Relaxed structures from a DFT study of interstitial La at the Frank partial of interstitial type in Si (Fd-3m)

They can include metastable forms and reference structures, such as a clean host or a free molecule. Learned potentials proposed many of the starting structures, and made any amorphous part.

The defect in the dipole's cell (LaSi624, charge +1), relaxed in r2SCAN:
625
Lattice="20.0514 -20.3168 -0.0005 20.2121 20.3168 -0.0013 0 0 15.3992" pbc="T T T"
Si 25.368 -12.389 0.019
Si 25.383 -10.043 0.049
Si 18.658 -9.748 0.026
Si 14.122 -9.143 0.019
Si 20.906 -9.005 0.038
La 30.927 -1.17 0.022
Si 29.916 4.342 0.035
Si 23.335 5.907 0.049
Si 29.951 6.688 0.003
Si 25.571 6.779 0.022
Si 18.8 9.019 0.029
Si 21.049 9.768 0.011
Si 14.329 10.044 0.045
Si 14.345 12.385 0.009
Si 27.672 -9.516 0.085
Si 27.669 -7.125 0.089
Si 14.132 -6.757 0.051
Si 20.924 -6.655 0.069
Si 29.95 -6.569 0.09
Si 23.203 -5.971 0.079
Si 16.368 -5.892 0.068
Si 29.897 -4.147 0.11
Si 23.236 -3.595 0.105
Si 16.377 -3.514 0.112
Si 25.527 -2.89 0.118
Si 11.794 -2.809 0.122
Si 18.654 -2.738 0.113
Si 21.039 2.748 0.105
Si 27.914 2.883 0.085
Si 23.32 3.525 0.087
Si 16.451 3.6 0.125
Si 16.498 5.975 0.086
Si 9.779 6.556 0.123
Si 18.776 6.667 0.065
Si 12.044 7.136 0.106
Si 12.043 9.517 0.083
Si 25.546 -0.472 0.195
Si 18.703 -0.367 0.173
Si 20.977 0.377 0.161
Si 14.165 2.892 0.157
Si 9.758 4.161 0.173
Si 27.81 0.36 0.271
Si 14.17 0.472 0.27
Si 11.909 -0.295 0.425
Si 31.651 1.65 1.386
Si 8.295 -1.339 1.481
Si 6.007 -1.138 1.61
Si 5.949 1.124 1.669
Si 33.862 1.186 1.7
Si 22.085 18.345 1.745
Si 19.813 -19.151 1.804
Si 6.383 -4.767 1.848
Si 8.5 -3.634 1.848
Si 35.896 -1.927 1.825
Si 33.789 -1.078 1.781
Si 3.84 1.954 1.758
Si 37.901 1.995 1.816
Si 22.131 16.003 1.843
Si 19.937 19.154 1.768
Si 24.122 -16.064 1.882
Si 17.591 -15.982 1.875
Si 19.781 -15.194 1.88
Si 26.446 -13.255 1.943
Si 13.113 -13.143 1.896
Si 19.772 -12.863 1.915
Si 15.294 -12.195 1.912
Si 22.004 -12.139 1.927
Si 15.286 -9.845 1.94
Si 10.808 -9.547 1.914
Si 10.853 -7.175 1.902
Si 33.352 -4.819 1.943
Si 35.622 -4.229 1.866
Si 31.214 3.854 1.902
Si 6.365 4.737 1.903
Si 33.363 4.861 1.876
Si 28.814 7.283 1.937
Si 22.198 9.028 1.938
Si 28.875 9.646 1.922
Si 24.426 9.884 1.92
Si 17.707 12.155 1.913
Si 24.432 12.243 1.888
Si 19.942 12.88 1.897
Si 26.613 13.225 1.874
Si 19.937 15.21 1.859
Si 28.743 -10.446 2.016
Si 22.019 -9.804 1.96
Si 24.294 -9.18 1.976
Si 17.514 -9.003 1.954
Si 31.015 -7.501 2.021
Si 24.312 -6.816 2
Si 17.523 -6.645 1.988
Si 26.595 -6.203 2.019
Si 12.975 -6.02 1.979
Si 19.785 -5.876 1.997
Si 26.604 -3.795 2.041
Si 12.962 -3.587 2.038
Si 19.812 -3.514 2.03
Si 22.101 -2.785 2.036
Si 15.222 -2.733 2.044
Si 24.476 2.754 2.022
Si 19.885 3.529 2.027
Si 26.733 3.627 2.011
Si 19.919 5.892 1.991
Si 26.719 6.067 1.965
Si 13.111 6.202 2.034
Si 22.182 6.666 1.972
Si 15.391 6.819 2.008
Si 8.697 7.491 2.032
Si 15.416 9.181 1.975
Si 17.688 9.818 1.952
Si 10.957 10.434 2.008
Si 13.277 13.19 1.969
Si 28.879 -3.148 2.099
Si 22.14 -0.409 2.077
Si 17.564 0.421 2.104
Si 24.418 0.357 2.106
Si 17.596 2.796 2.051
Si 10.791 3.154 2.132
Si 13.07 3.796 2.072
Si 15.299 -0.34 2.167
Si 28.796 -0.671 2.305
Si 10.868 0.718 2.425
Si 30.883 0.191 3.132
Si 8.819 -0.068 3.343
Si 5.032 -1.93 3.559
Si 32.47 -1.559 3.601
Si 7.144 1.594 3.592
Si 20.793 -18.343 3.737
Si 2.876 -1.163 3.666
Si 36.911 -1.14 3.739
Si 2.87 1.15 3.699
Si 36.891 1.172 3.719
Si 34.755 1.961 3.67
Si 18.979 18.341 3.721
Si 20.846 -15.999 3.801
Si 23.059 -15.262 3.812
Si 16.493 -15.212 3.801
Si 16.447 -12.891 3.833
Si 23.087 -12.949 3.85
Si 18.659 -12.09 3.843
Si 11.957 -10.212 3.836
Si 9.703 -6.53 3.817
Si 5.183 -4.22 3.768
Si 9.722 -4.143 3.798
Si 32.238 -3.867 3.802
Si 7.445 3.878 3.824
Si 29.964 4.222 3.846
Si 34.537 4.252 3.793
Si 29.983 6.606 3.831
Si 32.131 7.744 3.822
Si 27.728 10.277 3.845
Si 21.053 12.108 3.826
Si 27.776 12.634 3.814
Si 23.265 12.916 3.811
Si 16.625 12.958 3.841
Si 23.227 15.238 3.773
Si 16.644 15.274 3.794
Si 18.866 16.002 3.785
Si 25.365 -12.395 3.869
Si 25.376 -10.052 3.899
Si 18.656 -9.751 3.875
Si 27.66 -9.527 3.935
Si 14.12 -9.152 3.868
Si 20.905 -9.007 3.887
Si 27.652 -7.145 3.943
Si 14.132 -6.762 3.9
Si 20.924 -6.656 3.918
Si 29.915 -6.569 3.947
Si 23.204 -5.971 3.929
Si 16.367 -5.894 3.916
Si 27.902 2.866 3.948
Si 23.315 3.532 3.942
Si 23.329 5.913 3.904
Si 16.499 5.975 3.936
Si 18.777 6.668 3.914
Si 25.559 6.794 3.888
Si 18.802 9.019 3.879
Si 25.578 9.187 3.855
Si 12.043 9.515 3.933
Si 21.05 9.767 3.862
Si 14.332 10.026 3.908
Si 14.358 12.361 3.887
Si 29.931 -4.17 3.984
Si 23.237 -3.594 3.958
Si 16.377 -3.516 3.96
Si 25.524 -2.887 3.979
Si 11.793 -2.809 3.973
Si 18.655 -2.738 3.959
Si 18.71 -0.367 4.013
Si 20.988 0.378 3.996
Si 21.037 2.75 3.954
Si 14.164 2.892 4.005
Si 16.451 3.601 3.973
Si 9.758 4.159 4.023
Si 9.779 6.555 3.973
Si 12.043 7.135 3.954
Si 25.538 -0.464 4.059
Si 14.166 0.472 4.116
Si 27.802 0.346 4.201
Si 11.908 -0.295 4.272
Si 8.296 -1.338 5.332
Si 31.414 1.401 5.252
Si 6.008 -1.137 5.463
Si 33.715 -1.104 5.528
Si 5.955 1.124 5.532
Si 33.687 1.156 5.51
Si 35.829 -1.946 5.609
Si 3.847 1.953 5.629
Si 22.103 18.345 5.613
Si 19.961 19.157 5.645
Si 19.765 -19.148 5.653
Si 24.122 -16.064 5.735
Si 17.577 -15.985 5.724
Si 19.77 -15.199 5.729
Si 13.089 -13.191 5.742
Si 6.383 -4.764 5.707
Si 33.328 -4.724 5.737
Si 35.626 -4.248 5.718
Si 8.5 -3.632 5.701
Si 37.838 1.992 5.662
Si 31.202 3.677 5.728
Si 33.321 4.801 5.72
Si 24.431 12.247 5.743
Si 26.611 13.228 5.737
Si 19.94 15.209 5.714
Si 22.133 16.004 5.695
Si 26.445 -13.257 5.793
Si 19.762 -12.869 5.764
Si 15.272 -12.221 5.758
Si 21.996 -12.145 5.777
Si 15.275 -9.865 5.789
Si 22.011 -9.811 5.81
Si 10.809 -9.566 5.761
Si 24.286 -9.188 5.825
Si 17.503 -9.015 5.802
Si 10.853 -7.188 5.75
Si 17.515 -6.655 5.836
Si 12.974 -6.027 5.828
Si 19.777 -5.884 5.845
Si 6.365 4.736 5.753
Si 19.918 5.892 5.843
Si 26.719 6.056 5.816
Si 22.181 6.667 5.828
Si 28.837 7.23 5.768
Si 22.197 9.03 5.792
Si 15.419 9.171 5.832
Si 28.885 9.607 5.76
Si 17.689 9.815 5.804
Si 24.423 9.89 5.779
Si 17.712 12.151 5.768
Si 19.945 12.878 5.751
Si 13.251 13.26 5.779
Si 28.742 -10.449 5.863
Si 31.003 -7.507 5.857
Si 24.302 -6.826 5.851
Si 26.582 -6.213 5.868
Si 26.61 -3.806 5.891
Si 12.961 -3.592 5.886
Si 19.802 -3.521 5.878
Si 28.886 -3.159 5.928
Si 22.087 -2.791 5.884
Si 15.221 -2.736 5.892
Si 22.117 -0.414 5.923
Si 17.557 0.419 5.941
Si 24.467 2.749 5.874
Si 17.594 2.794 5.898
Si 19.881 3.529 5.876
Si 26.726 3.617 5.875
Si 13.07 3.795 5.922
Si 13.111 6.201 5.883
Si 15.393 6.812 5.862
Si 8.697 7.49 5.882
Si 10.958 10.432 5.857
Si 15.294 -0.342 6.01
Si 24.385 0.351 5.955
Si 10.792 3.153 5.982
Si 28.816 -0.715 6.181
Si 10.877 0.716 6.274
Si 30.851 0.096 7.107
Si 8.832 -0.072 7.194
Si 5.04 -1.923 7.416
Si 32.511 -1.577 7.442
Si 7.166 1.594 7.442
Si 2.887 -1.158 7.527
Si 36.811 -1.143 7.543
Si 36.776 1.171 7.548
Si 34.612 1.937 7.502
Si 20.743 -18.345 7.592
Si 16.47 -15.224 7.647
Si 5.178 -4.211 7.62
Si 9.725 -4.149 7.647
Si 2.834 1.154 7.553
Si 34.514 4.234 7.638
Si 23.225 15.241 7.627
Si 16.641 15.272 7.648
Si 18.857 16.01 7.631
Si 18.905 18.354 7.553
Si 20.833 -16.003 7.652
Si 23.05 -15.268 7.662
Si 23.079 -12.955 7.699
Si 16.431 -12.903 7.681
Si 25.358 -12.402 7.718
Si 18.645 -12.101 7.691
Si 11.956 -10.23 7.686
Si 25.369 -10.061 7.747
Si 18.646 -9.762 7.724
Si 14.115 -9.163 7.717
Si 20.893 -9.017 7.736
Si 14.129 -6.771 7.749
Si 9.705 -6.539 7.666
Si 32.234 -3.871 7.653
Si 7.449 3.88 7.674
Si 29.965 4.16 7.681
Si 29.994 6.555 7.675
Si 25.57 6.785 7.745
Si 32.127 7.721 7.672
Si 18.801 9.017 7.731
Si 25.583 9.178 7.706
Si 21.049 9.767 7.715
Si 14.324 10.05 7.743
Si 27.746 10.241 7.694
Si 21.054 12.108 7.68
Si 14.338 12.396 7.704
Si 27.786 12.609 7.663
Si 23.264 12.919 7.664
Si 16.616 12.958 7.687
Si 27.654 -9.536 7.783
Si 27.645 -7.158 7.787
Si 20.911 -6.668 7.767
Si 29.911 -6.583 7.787
Si 23.187 -5.985 7.777
Si 16.363 -5.901 7.765
Si 29.922 -4.193 7.808
Si 23.218 -3.61 7.804
Si 16.372 -3.522 7.809
Si 25.5 -2.906 7.817
Si 11.796 -2.811 7.822
Si 18.647 -2.743 7.807
Si 20.945 0.376 7.829
Si 21.03 2.748 7.802
Si 27.881 2.828 7.811
Si 23.312 3.528 7.795
Si 16.453 3.595 7.824
Si 23.333 5.909 7.755
Si 16.5 5.967 7.787
Si 9.781 6.557 7.822
Si 18.776 6.665 7.766
Si 12.045 7.135 7.804
Si 12.042 9.515 7.78
Si 25.478 -0.483 7.903
Si 18.683 -0.371 7.854
Si 14.165 2.891 7.856
Si 9.761 4.162 7.873
Si 27.728 0.294 8.004
Si 14.173 0.471 7.968
Si 11.914 -0.296 8.124
Si 8.307 -1.339 9.183
Si 31.31 1.332 9.166
Si 6.02 -1.136 9.315
Si 33.703 -1.115 9.388
Si 5.965 1.125 9.37
Si 33.596 1.144 9.403
Si 22.071 18.351 9.449
Si 19.691 -19.148 9.503
Si 6.384 -4.765 9.55
Si 8.502 -3.634 9.549
Si 35.818 -1.942 9.47
Si 3.858 1.954 9.459
Si 37.737 1.978 9.51
Si 22.126 16.009 9.543
Si 19.918 19.158 9.476
Si 24.123 -16.063 9.583
Si 17.551 -15.996 9.571
Si 19.75 -15.21 9.578
Si 26.445 -13.257 9.642
Si 13.084 -13.208 9.597
Si 19.748 -12.88 9.613
Si 15.264 -12.231 9.609
Si 21.983 -12.157 9.625
Si 15.271 -9.873 9.639
Si 10.81 -9.574 9.61
Si 10.855 -7.194 9.598
Si 33.332 -4.74 9.57
Si 35.624 -4.246 9.57
Si 31.198 3.629 9.583
Si 6.366 4.736 9.603
Si 33.309 4.779 9.569
Si 28.867 7.177 9.633
Si 22.197 9.027 9.642
Si 28.9 9.568 9.617
Si 24.424 9.887 9.625
Si 17.706 12.154 9.615
Si 24.431 12.244 9.591
Si 19.939 12.884 9.597
Si 13.251 13.249 9.625
Si 26.611 13.228 9.575
Si 19.933 15.216 9.561
Si 28.74 -10.45 9.712
Si 21.998 -9.825 9.658
Si 24.272 -9.207 9.673
Si 17.498 -9.022 9.652
Si 31.001 -7.512 9.699
Si 24.28 -6.851 9.697
Si 17.509 -6.662 9.686
Si 26.556 -6.246 9.711
Si 12.975 -6.029 9.677
Si 19.769 -5.892 9.696
Si 26.567 -3.855 9.726
Si 12.963 -3.594 9.736
Si 19.792 -3.53 9.728
Si 28.833 -3.229 9.739
Si 22.073 -2.801 9.73
Si 15.222 -2.737 9.743
Si 24.464 2.74 9.721
Si 19.881 3.526 9.727
Si 19.918 5.89 9.693
Si 26.734 6.034 9.667
Si 13.111 6.202 9.733
Si 22.181 6.665 9.676
Si 15.392 6.816 9.704
Si 8.697 7.489 9.731
Si 15.416 9.177 9.665
Si 17.687 9.817 9.652
Si 10.956 10.429 9.706
Si 22.048 -0.423 9.753
Si 24.278 0.346 9.756
Si 17.566 0.418 9.802
Si 17.595 2.793 9.751
Si 10.794 3.155 9.832
Si 26.741 3.594 9.753
Si 13.072 3.796 9.772
Si 28.69 -0.815 9.943
Si 15.3 -0.342 9.866
Si 10.878 0.719 10.124
Si 30.685 -0.065 10.916
Si 8.832 -0.069 11.044
Si 5.029 -1.927 11.256
Si 32.431 -1.609 11.262
Si 7.16 1.595 11.29
Si 20.767 -18.345 11.396
Si 2.873 -1.161 11.362
Si 36.817 -1.136 11.39
Si 2.851 1.151 11.375
Si 36.689 1.175 11.427
Si 34.485 1.922 11.422
Si 18.908 18.358 11.407
Si 20.834 -16.004 11.494
Si 23.05 -15.267 11.509
Si 16.455 -15.239 11.504
Si 23.079 -12.955 11.546
Si 16.423 -12.912 11.533
Si 18.638 -12.109 11.541
Si 11.961 -10.225 11.535
Si 9.706 -6.536 11.511
Si 5.179 -4.216 11.464
Si 9.726 -4.148 11.495
Si 32.229 -3.908 11.487
Si 7.448 3.88 11.524
Si 34.486 4.229 11.506
Si 32.137 7.728 11.529
Si 27.738 10.256 11.521
Si 21.05 12.109 11.525
Si 14.352 12.37 11.535
Si 27.784 12.619 11.5
Si 23.262 12.919 11.51
Si 16.619 12.966 11.535
Si 23.223 15.241 11.471
Si 16.636 15.284 11.506
Si 18.852 16.014 11.479
Si 25.358 -12.402 11.568
Si 25.367 -10.061 11.597
Si 18.64 -9.769 11.575
Si 27.652 -9.538 11.633
Si 14.12 -9.157 11.567
Si 20.887 -9.027 11.587
Si 27.64 -7.16 11.634
Si 14.132 -6.767 11.599
Si 20.901 -6.68 11.618
Si 29.906 -6.593 11.631
Si 23.175 -6.004 11.626
Si 16.366 -5.898 11.616
Si 29.917 -4.205 11.629
Si 23.312 3.524 11.639
Si 30.022 4.07 11.581
Si 23.334 5.906 11.602
Si 16.498 5.975 11.635
Si 30.037 6.503 11.552
Si 18.776 6.667 11.615
Si 25.568 6.784 11.578
Si 18.8 9.018 11.58
Si 25.583 9.177 11.55
Si 12.043 9.517 11.63
Si 21.048 9.768 11.562
Si 14.33 10.033 11.586
Si 23.196 -3.637 11.654
Si 16.375 -3.519 11.661
Si 25.468 -2.944 11.655
Si 11.796 -2.81 11.671
Si 18.651 -2.741 11.661
Si 25.297 -0.544 11.682
Si 18.7 -0.37 11.722
Si 27.469 0.241 11.674
Si 20.971 0.375 11.705
Si 21.033 2.747 11.655
Si 27.929 2.708 11.677
Si 14.165 2.891 11.706
Si 16.452 3.6 11.674
Si 9.76 4.162 11.723
Si 9.78 6.557 11.672
Si 12.044 7.136 11.655
Si 14.173 0.471 11.82
Si 11.913 -0.295 11.974
Si 29.977 0.924 12.928
Si 8.297 -1.34 13.029
Si 6.009 -1.137 13.157
Si 33.575 -1.12 13.226
Si 5.954 1.124 13.217
Si 19.759 -19.148 13.311
Si 35.746 -1.909 13.3
Si 3.845 1.954 13.303
Si 37.828 1.983 13.297
Si 22.08 18.347 13.298
Si 19.932 19.157 13.321
Si 24.121 -16.064 13.43
Si 17.571 -15.993 13.417
Si 19.765 -15.203 13.425
Si 10.855 -7.186 13.446
Si 6.383 -4.767 13.397
Si 33.329 -4.805 13.389
Si 35.598 -4.218 13.425
Si 8.501 -3.634 13.396
Si 28.841 7.228 13.436
Si 28.888 9.605 13.441
Si 24.431 12.245 13.438
Si 19.939 12.883 13.445
Si 26.612 13.225 13.421
Si 19.933 15.214 13.405
Si 22.127 16.005 13.391
Si 26.445 -13.256 13.492
Si 13.116 -13.121 13.462
Si 19.76 -12.872 13.46
Si 15.296 -12.189 13.467
Si 21.994 -12.147 13.475
Si 15.287 -9.842 13.492
Si 22.01 -9.813 13.509
Si 10.809 -9.562 13.453
Si 24.286 -9.19 13.524
Si 17.512 -9.004 13.504
Si 31.009 -7.509 13.541
Si 24.3 -6.829 13.549
Si 17.519 -6.647 13.538
Si 12.976 -6.024 13.526
Si 19.778 -5.882 13.548
Si 33.687 1.127 13.46
Si 26.737 3.587 13.538
Si 6.365 4.736 13.452
Si 33.369 4.892 13.453
Si 19.919 5.891 13.542
Si 26.732 6.033 13.496
Si 22.182 6.665 13.522
Si 22.197 9.028 13.489
Si 15.415 9.181 13.521
Si 17.687 9.818 13.501
Si 24.425 9.887 13.471
Si 17.704 12.155 13.463
Si 13.265 13.201 13.454
Si 28.741 -10.449 13.562
Si 26.584 -6.216 13.561
Si 26.59 -3.812 13.582
Si 12.963 -3.59 13.586
Si 19.802 -3.52 13.583
Si 28.875 -3.186 13.557
Si 22.086 -2.794 13.586
Si 15.223 -2.735 13.594
Si 28.505 -0.7 13.611
Si 22.105 -0.417 13.642
Si 24.473 2.739 13.564
Si 17.595 2.796 13.601
Si 19.883 3.527 13.578
Si 13.071 3.796 13.622
Si 31.254 3.848 13.588
Si 13.111 6.203 13.583
Si 15.391 6.819 13.557
Si 8.697 7.489 13.582
Si 10.955 10.428 13.56
Si 15.3 -0.341 13.718
Si 24.367 0.339 13.659
Si 17.565 0.42 13.656
Si 10.792 3.154 13.682
Si 10.873 0.717 13.974
Si 31.636 1.684 14.319
Si 8.823 -0.07 14.891
Si 5.033 -1.927 15.105
Si 7.151 1.593 15.138
Si 33.706 -2.311 15.218
Si 2.878 -1.16 15.21
Si 36.814 -1.149 15.234
Si 2.847 1.153 15.227
Si 34.879 1.969 15.225
Si 18.909 18.346 15.245
Si 20.763 -18.342 15.251
Si 20.841 -15.999 15.344
Si 5.179 -4.216 15.313
Si 9.723 -4.146 15.344
Si 36.982 1.157 15.272
Si 34.556 4.254 15.348
Si 23.224 15.239 15.321
Si 16.634 15.285 15.342
Si 18.858 16.006 15.329
Si 23.058 -15.261 15.359
Si 16.504 -15.206 15.356
Si 16.455 -12.885 15.385
Si 23.088 -12.946 15.397
Si 18.665 -12.087 15.393
Si 11.955 -10.194 15.389
Si 9.705 -6.535 15.361
Si 32.295 -4.082 15.383
Si 7.446 3.878 15.373
Si 32.128 7.77 15.382
Si 25.585 9.176 15.395
Si 27.741 10.254 15.372
Si 21.052 12.109 15.373
Si 27.783 12.618 15.35
Si 23.264 12.918 15.359
Si 16.618 12.967 15.385
